Relaxed structures from a DFT study of tBuOH adsorbed on bare Cu(111)

They can include metastable forms and reference structures, such as a clean host or a free molecule. Learned potentials proposed many of the starting structures, and made any amorphous part.

A slab (C4Cu64H10O), relaxed in r2SCAN+rVV10 with the first 32 atoms held:
79
Lattice="10.07 0 0 -5.035 8.7209 0 0 0 27" pbc="T T F"
Cu 0 1.454 5
Cu 2.518 1.454 5
Cu 5.035 1.454 5
Cu 7.553 1.454 5
Cu -1.259 3.634 5
Cu 1.259 3.634 5
Cu 3.776 3.634 5
Cu 6.294 3.634 5
Cu -2.518 5.814 5
Cu 0 5.814 5
Cu 2.518 5.814 5
Cu 5.035 5.814 5
Cu -3.776 7.994 5
Cu -1.259 7.994 5
Cu 1.259 7.994 5
Cu 3.776 7.994 5
Cu 1.259 0.727 7.056
Cu 3.776 0.727 7.056
Cu 6.294 0.727 7.056
Cu 8.811 0.727 7.056
Cu 0 2.907 7.056
Cu 2.518 2.907 7.056
Cu 5.035 2.907 7.056
Cu 7.553 2.907 7.056
Cu -1.259 5.087 7.056
Cu 1.259 5.087 7.056
Cu 3.776 5.087 7.056
Cu 6.294 5.087 7.056
Cu -2.518 7.267 7.056
Cu 0 7.267 7.056
Cu 2.518 7.267 7.056
Cu 5.035 7.267 7.056
Cu 2.482 0.023 9.092
Cu 5.01 0.014 9.119
Cu 7.503 0.014 9.12
Cu 10.035 0.022 9.092
Cu 1.223 2.201 9.093
Cu 3.735 2.202 9.084
Cu 6.258 2.204 9.088
Cu 8.777 2.201 9.093
Cu -0.036 4.379 9.093
Cu 2.48 4.38 9.092
Cu 4.999 4.38 9.097
Cu 7.515 4.381 9.1
Cu -1.296 6.563 9.096
Cu 1.221 6.577 9.123
Cu 3.741 6.561 9.093
Cu 6.258 6.562 9.096
Cu -0.044 1.481 11.124
Cu 2.472 1.482 11.126
Cu 4.979 1.509 11.093
Cu 7.509 1.502 11.108
Cu -1.305 3.659 11.136
Cu 1.213 3.655 11.125
Cu 3.729 3.659 11.132
Cu 6.246 3.663 11.138
Cu -2.567 5.839 11.132
Cu -0.06 5.822 11.111
Cu 2.485 5.824 11.112
Cu 4.995 5.837 11.128
Cu -3.82 8.022 11.13
Cu -1.323 8.019 11.117
Cu 3.751 8.018 11.112
Cu 1.222 8.012 11.235
H 5.867 0.472 13.449
O 0.975 8.238 13.374
H 2.32 5.965 13.535
H 3.665 8.054 13.579
H 0.773 5.866 14.395
C 1.783 6.278 14.438
H 8.132 0.762 14.46
C 1.745 7.789 14.538
C 3.139 8.391 14.481
H 2.304 5.856 15.299
H 3.727 8.083 15.348
H 5.962 0.618 15.809
H -0.025 7.841 15.771
C 0.987 8.247 15.775
H 1.497 7.912 16.68

A slab (C4Cu64H10O), relaxed in r2SCAN+rVV10 with the first 32 atoms held:
79
Lattice="10.07 0 0 -5.035 8.7209 0 0 0 27" pbc="T T F"
Cu 0 1.454 5
Cu 2.518 1.454 5
Cu 5.035 1.454 5
Cu 7.553 1.454 5
Cu -1.259 3.634 5
Cu 1.259 3.634 5
Cu 3.776 3.634 5
Cu 6.294 3.634 5
Cu -2.518 5.814 5
Cu 0 5.814 5
Cu 2.518 5.814 5
Cu 5.035 5.814 5
Cu -3.776 7.994 5
Cu -1.259 7.994 5
Cu 1.259 7.994 5
Cu 3.776 7.994 5
Cu 1.259 0.727 7.056
Cu 3.776 0.727 7.056
Cu 6.294 0.727 7.056
Cu 8.811 0.727 7.056
Cu 0 2.907 7.056
Cu 2.518 2.907 7.056
Cu 5.035 2.907 7.056
Cu 7.553 2.907 7.056
Cu -1.259 5.087 7.056
Cu 1.259 5.087 7.056
Cu 3.776 5.087 7.056
Cu 6.294 5.087 7.056
Cu -2.518 7.267 7.056
Cu 0 7.267 7.056
Cu 2.518 7.267 7.056
Cu 5.035 7.267 7.056
Cu 2.48 0.019 9.091
Cu 4.999 0.019 9.096
Cu 7.515 0.021 9.1
Cu 10.034 0.019 9.093
Cu 1.22 2.217 9.123
Cu 3.741 2.2 9.092
Cu 6.258 2.202 9.096
Cu 8.774 2.202 9.096
Cu -0.026 4.374 9.12
Cu 2.468 4.375 9.12
Cu 4.999 4.382 9.093
Cu 7.517 4.383 9.092
Cu -1.3 6.562 9.085
Cu 1.223 6.564 9.088
Cu 3.743 6.562 9.091
Cu 6.257 6.561 9.093
Cu -0.06 1.463 11.111
Cu 2.484 1.462 11.109
Cu 4.995 1.476 11.127
Cu 7.503 1.478 11.132
Cu -1.323 3.658 11.118
Cu 3.75 3.657 11.113
Cu 6.25 3.661 11.13
Cu -2.564 5.842 11.125
Cu 4.99 5.841 11.126
Cu -0.055 5.869 11.095
Cu 2.477 5.863 11.103
Cu -3.822 8.015 11.124
Cu -1.306 8.02 11.131
Cu 1.212 8.022 11.138
Cu 3.73 8.019 11.135
Cu 1.219 3.651 11.237
O 1.031 3.955 13.372
H 1.1 4.919 13.437
H 1.828 1.442 13.558
H 3.609 3.186 13.582
H 0.303 1.703 14.421
C 1.38 1.877 14.459
C 1.681 3.359 14.543
C 3.174 3.635 14.483
H 3.376 4.709 14.46
H 1.795 1.359 15.325
H 3.68 3.207 15.351
H -0.032 3.819 15.772
C 1.045 3.99 15.773
H 1.229 5.067 15.794
H 1.468 3.56 16.682

A slab (C4Cu64H10O), relaxed in r2SCAN+rVV10 with the first 32 atoms held:
79
Lattice="10.07 0 0 -5.035 8.7209 0 0 0 27" pbc="T T F"
Cu 0 1.454 5
Cu 2.518 1.454 5
Cu 5.035 1.454 5
Cu 7.553 1.454 5
Cu -1.259 3.634 5
Cu 1.259 3.634 5
Cu 3.776 3.634 5
Cu 6.294 3.634 5
Cu -2.518 5.814 5
Cu 0 5.814 5
Cu 2.518 5.814 5
Cu 5.035 5.814 5
Cu -3.776 7.994 5
Cu -1.259 7.994 5
Cu 1.259 7.994 5
Cu 3.776 7.994 5
Cu 1.259 0.727 7.056
Cu 3.776 0.727 7.056
Cu 6.294 0.727 7.056
Cu 8.811 0.727 7.056
Cu 0 2.907 7.056
Cu 2.518 2.907 7.056
Cu 5.035 2.907 7.056
Cu 7.553 2.907 7.056
Cu -1.259 5.087 7.056
Cu 1.259 5.087 7.056
Cu 3.776 5.087 7.056
Cu 6.294 5.087 7.056
Cu -2.518 7.267 7.056
Cu 0 7.267 7.056
Cu 2.518 7.267 7.056
Cu 5.035 7.267 7.056
Cu 2.48 0.021 9.092
Cu 4.998 0.022 9.093
Cu 7.519 0.021 9.092
Cu 10.034 0.021 9.093
Cu 1.221 2.202 9.093
Cu 3.74 2.202 9.096
Cu 6.258 2.203 9.098
Cu 8.777 2.197 9.089
Cu -0.037 4.396 9.121
Cu 2.482 4.381 9.095
Cu 4.999 4.382 9.098
Cu 7.514 4.381 9.088
Cu -1.283 6.556 9.12
Cu 1.208 6.554 9.124
Cu 3.741 6.563 9.093
Cu 6.255 6.565 9.088
Cu -0.045 1.478 11.126
Cu 2.471 1.482 11.13
Cu 4.99 1.487 11.127
Cu 7.507 1.479 11.133
Cu -1.324 3.64 11.096
Cu 1.224 3.646 11.117
Cu 3.735 3.659 11.13
Cu 6.246 3.661 11.138
Cu -2.588 5.835 11.103
Cu 2.493 5.838 11.114
Cu 4.99 5.842 11.134
Cu -3.823 8.021 11.124
Cu -1.311 8.04 11.115
Cu 1.222 8.039 11.11
Cu 3.736 8.023 11.124
Cu -0.04 5.85 11.241
H -1.137 5.166 13.436
O -0.248 5.55 13.383
H 1.631 7.383 13.606
H -0.731 8.197 13.594
H -2.002 7.297 14.442
H 2.068 5.912 14.491
C 1.426 6.795 14.507
C -0.954 7.603 14.487
C -0.034 6.395 14.562
H 1.682 7.407 15.374
H -0.819 8.244 15.362
H 0.304 4.655 15.794
H -1.379 5.22 15.785
C -0.334 5.54 15.784
H -0.159 6.111 16.698

A slab (C4Cu64H10O), relaxed in r2SCAN+rVV10 with the first 32 atoms held:
79
Lattice="10.07 0 0 -5.035 8.7209 0 0 0 27" pbc="T T F"
Cu 0 1.454 5
Cu 2.518 1.454 5
Cu 5.035 1.454 5
Cu 7.553 1.454 5
Cu -1.259 3.634 5
Cu 1.259 3.634 5
Cu 3.776 3.634 5
Cu 6.294 3.634 5
Cu -2.518 5.814 5
Cu 0 5.814 5
Cu 2.518 5.814 5
Cu 5.035 5.814 5
Cu -3.776 7.994 5
Cu -1.259 7.994 5
Cu 1.259 7.994 5
Cu 3.776 7.994 5
Cu 1.259 0.727 7.056
Cu 3.776 0.727 7.056
Cu 6.294 0.727 7.056
Cu 8.811 0.727 7.056
Cu 0 2.907 7.056
Cu 2.518 2.907 7.056
Cu 5.035 2.907 7.056
Cu 7.553 2.907 7.056
Cu -1.259 5.087 7.056
Cu 1.259 5.087 7.056
Cu 3.776 5.087 7.056
Cu 6.294 5.087 7.056
Cu -2.518 7.267 7.056
Cu 0 7.267 7.056
Cu 2.518 7.267 7.056
Cu 5.035 7.267 7.056
Cu 2.481 0.02 9.097
Cu 4.998 0.021 9.099
Cu 7.517 0.019 9.094
Cu 10.033 0.019 9.093
Cu 1.224 2.2 9.092
Cu 3.741 2.202 9.095
Cu 6.256 2.202 9.095
Cu 8.773 2.216 9.123
Cu -0.05 4.375 9.121
Cu 2.483 4.383 9.091
Cu 4.999 4.384 9.091
Cu 7.527 4.374 9.119
Cu -1.294 6.564 9.089
Cu 1.224 6.561 9.094
Cu 3.74 6.561 9.094
Cu 6.252 6.562 9.084
Cu -0.032 1.464 11.112
Cu 2.479 1.477 11.127
Cu 4.985 1.478 11.131
Cu 7.492 1.461 11.111
Cu 1.234 3.658 11.11
Cu 3.732 3.661 11.13
Cu 6.228 3.659 11.114
Cu 2.474 5.841 11.125
Cu 4.99 5.842 11.128
Cu -2.573 5.867 11.095
Cu -0.044 5.86 11.111
Cu -3.822 8.018 11.131
Cu -1.306 8.023 11.136
Cu 1.212 8.019 11.135
Cu 3.73 8.016 11.125
Cu -1.295 3.653 11.235
O -1.589 3.804 13.373
H 0.099 1.762 13.506
H -1.873 4.724 13.47
H 1.085 4.041 13.633
H 8.629 1.395 14.311
C -0.509 1.956 14.399
C -0.782 3.439 14.542
C 0.502 4.251 14.537
H 0.29 5.324 14.559
H 0.047 1.591 15.264
H 1.118 4.003 15.404
H 7.508 3.172 15.733
C -1.627 3.732 15.774
H -1.86 4.798 15.838
H -1.088 3.452 16.68

A slab (C4Cu64H10O), relaxed in r2SCAN+rVV10 with the first 32 atoms held:
79
Lattice="10.07 0 0 -5.035 8.7209 0 0 0 27" pbc="T T F"
Cu 0 1.454 5
Cu 2.518 1.454 5
Cu 5.035 1.454 5
Cu 7.553 1.454 5
Cu -1.259 3.634 5
Cu 1.259 3.634 5
Cu 3.776 3.634 5
Cu 6.294 3.634 5
Cu -2.518 5.814 5
Cu 0 5.814 5
Cu 2.518 5.814 5
Cu 5.035 5.814 5
Cu -3.776 7.994 5
Cu -1.259 7.994 5
Cu 1.259 7.994 5
Cu 3.776 7.994 5
Cu 1.259 0.727 7.056
Cu 3.776 0.727 7.056
Cu 6.294 0.727 7.056
Cu 8.811 0.727 7.056
Cu 0 2.907 7.056
Cu 2.518 2.907 7.056
Cu 5.035 2.907 7.056
Cu 7.553 2.907 7.056
Cu -1.259 5.087 7.056
Cu 1.259 5.087 7.056
Cu 3.776 5.087 7.056
Cu 6.294 5.087 7.056
Cu -2.518 7.267 7.056
Cu 0 7.267 7.056
Cu 2.518 7.267 7.056
Cu 5.035 7.267 7.056
Cu 2.479 0.02 9.091
Cu 4.997 0.024 9.087
Cu 7.521 0.023 9.086
Cu 10.033 0.021 9.093
Cu 1.222 2.2 9.092
Cu 3.739 2.201 9.098
Cu 6.256 2.201 9.099
Cu 8.776 2.2 9.094
Cu -0.038 4.397 9.123
Cu 2.482 4.382 9.095
Cu 4.997 4.382 9.096
Cu 7.515 4.381 9.094
Cu -1.283 6.555 9.12
Cu 1.21 6.555 9.118
Cu 3.739 6.564 9.092
Cu 6.256 6.564 9.091
Cu -0.045 1.476 11.126
Cu 2.471 1.479 11.133
Cu 4.988 1.483 11.137
Cu 7.506 1.48 11.133
Cu -1.318 3.646 11.112
Cu 1.226 3.642 11.113
Cu 3.733 3.658 11.13
Cu 6.241 3.659 11.129
Cu -2.585 5.838 11.11
Cu 2.49 5.84 11.114
Cu 4.987 5.842 11.13
Cu -3.825 8.023 11.122
Cu -1.308 8.043 11.11
Cu 1.222 8.048 11.091
Cu 3.73 8.022 11.128
Cu -0.054 5.833 11.236
O 0.219 6.025 13.376
H -1.371 3.912 13.538
H 0.467 6.958 13.457
H -2.47 6.142 13.601
H 0.169 3.638 14.375
C -0.789 4.157 14.435
C -0.586 5.654 14.544
C -1.906 6.406 14.503
H -1.744 7.487 14.495
H -1.342 3.788 15.301
H -2.518 6.155 15.371
H 1.188 5.501 15.763
C 0.228 6.017 15.777
H 0.409 7.094 15.817
H -0.31 5.735 16.684

A slab (C4Cu64H10O), relaxed in rev-vdW-DF2 with the first 32 atoms held:
79
Lattice="10.204 0 0 -5.102 8.8369 0 0 0 27.3591" pbc="T T F"
Cu 0 1.473 5.066
Cu 2.551 1.473 5.066
Cu 5.102 1.473 5.066
Cu 7.653 1.473 5.066
Cu -1.276 3.682 5.066
Cu 1.276 3.682 5.066
Cu 3.826 3.682 5.066
Cu 6.378 3.682 5.066
Cu -2.551 5.891 5.066
Cu 0 5.891 5.066
Cu 2.551 5.891 5.066
Cu 5.102 5.891 5.066
Cu -3.826 8.1 5.066
Cu -1.276 8.1 5.066
Cu 1.276 8.1 5.066
Cu 3.826 8.1 5.066
Cu 1.276 0.737 7.15
Cu 3.826 0.737 7.15
Cu 6.378 0.737 7.15
Cu 8.928 0.737 7.15
Cu 0 2.946 7.15
Cu 2.551 2.946 7.15
Cu 5.102 2.946 7.15
Cu 7.653 2.946 7.15
Cu -1.276 5.155 7.15
Cu 1.276 5.155 7.15
Cu 3.826 5.155 7.15
Cu 6.378 5.155 7.15
Cu -2.551 7.364 7.15
Cu 0 7.364 7.15
Cu 2.552 7.364 7.15
Cu 5.102 7.364 7.15
Cu 2.518 0.021 9.211
Cu 5.08 0.012 9.238
Cu 7.606 0.012 9.237
Cu 10.172 0.02 9.21
Cu 1.242 2.227 9.213
Cu 3.788 2.229 9.204
Cu 6.345 2.231 9.206
Cu 8.898 2.228 9.211
Cu -0.033 4.435 9.211
Cu 2.516 4.435 9.209
Cu 5.069 4.436 9.216
Cu 7.619 4.437 9.218
Cu -1.31 6.648 9.214
Cu 3.795 6.645 9.21
Cu 6.345 6.647 9.215
Cu 1.241 6.662 9.24
Cu 5.052 1.523 11.243
Cu -0.039 1.496 11.274
Cu 2.51 1.497 11.275
Cu 7.615 1.515 11.255
Cu -1.317 3.703 11.283
Cu 1.235 3.7 11.273
Cu 3.785 3.705 11.28
Cu 6.336 3.707 11.286
Cu -2.595 5.913 11.28
Cu -0.054 5.897 11.257
Cu 2.523 5.898 11.256
Cu 5.066 5.911 11.277
Cu -3.865 8.124 11.278
Cu -1.333 8.122 11.265
Cu 3.805 8.12 11.257
Cu 1.244 8.112 11.382
H 6.052 0.517 13.635
O 0.996 8.378 13.58
H 2.135 5.989 13.771
H 3.665 7.982 13.827
H 0.568 6.029 14.624
H 8.311 0.615 14.73
C 1.617 6.356 14.674
C 3.155 8.352 14.733
C 1.708 7.871 14.765
H 2.095 5.894 15.549
H 3.706 7.981 15.611
H 6.1 0.664 16.023
H -0.083 8.079 15.974
C 0.968 8.4 15.993
H 1.436 8.025 16.915

A slab (C4Cu64H10O), relaxed in vdW-DF2 with the first 32 atoms held:
79
Lattice="10.6168 0 0 -5.3084 9.1944 0 0 0 28.4661" pbc="T T F"
Cu 0 1.533 5.271
Cu 2.655 1.533 5.271
Cu 5.308 1.533 5.271
Cu 7.963 1.533 5.271
Cu -1.327 3.831 5.271
Cu 1.327 3.831 5.271
Cu 3.981 3.831 5.271
Cu 6.636 3.831 5.271
Cu -2.655 6.13 5.271
Cu 0 6.13 5.271
Cu 2.655 6.13 5.271
Cu 5.308 6.13 5.271
Cu -3.981 8.428 5.271
Cu -1.327 8.428 5.271
Cu 1.327 8.428 5.271
Cu 3.981 8.428 5.271
Cu 1.327 0.766 7.439
Cu 3.981 0.766 7.439
Cu 6.636 0.766 7.439
Cu 9.289 0.766 7.439
Cu 0 3.065 7.439
Cu 2.655 3.065 7.439
Cu 5.308 3.065 7.439
Cu 7.963 3.065 7.439
Cu -1.327 5.363 7.439
Cu 1.327 5.363 7.439
Cu 3.981 5.363 7.439
Cu 6.636 5.363 7.439
Cu -2.655 7.662 7.439
Cu 0 7.662 7.439
Cu 2.655 7.662 7.439
Cu 5.308 7.662 7.439
Cu 2.63 0.015 9.582
Cu 5.295 0.006 9.61
Cu 7.926 0.006 9.61
Cu 10.595 0.015 9.58
Cu 1.303 2.31 9.585
Cu 3.952 2.312 9.576
Cu 6.613 2.314 9.578
Cu 9.269 2.311 9.581
Cu -0.023 4.607 9.581
Cu 2.629 4.608 9.58
Cu 5.284 4.61 9.588
Cu 7.938 4.611 9.59
Cu -1.353 6.91 9.584
Cu 1.302 6.924 9.611
Cu 3.96 6.907 9.58
Cu 6.612 6.909 9.587
Cu -0.024 1.544 11.742
Cu 2.629 1.546 11.741
Cu 5.274 1.574 11.707
Cu 7.943 1.565 11.718
Cu -1.351 3.842 11.746
Cu 1.303 3.839 11.739
Cu 3.954 3.845 11.746
Cu 6.61 3.847 11.749
Cu -2.683 6.141 11.746
Cu -0.038 6.125 11.719
Cu 2.642 6.125 11.719
Cu 5.288 6.14 11.744
Cu -4.006 8.442 11.746
Cu -1.371 8.439 11.727
Cu 3.977 8.436 11.72
Cu 1.31 8.428 11.831
O 1.055 8.745 14.228
H 6.406 0.523 14.273
H 1.967 6.26 14.51
H 3.677 8.135 14.62
H 0.39 6.443 15.296
C 1.454 6.674 15.382
H 8.621 0.437 15.495
C 1.673 8.189 15.472
C 3.169 8.547 15.495
H 1.85 6.185 16.275
H 3.644 8.141 16.392
H -0.141 8.572 16.609
H 6.357 0.691 16.694
C 0.924 8.798 16.671
H 1.314 8.396 17.61
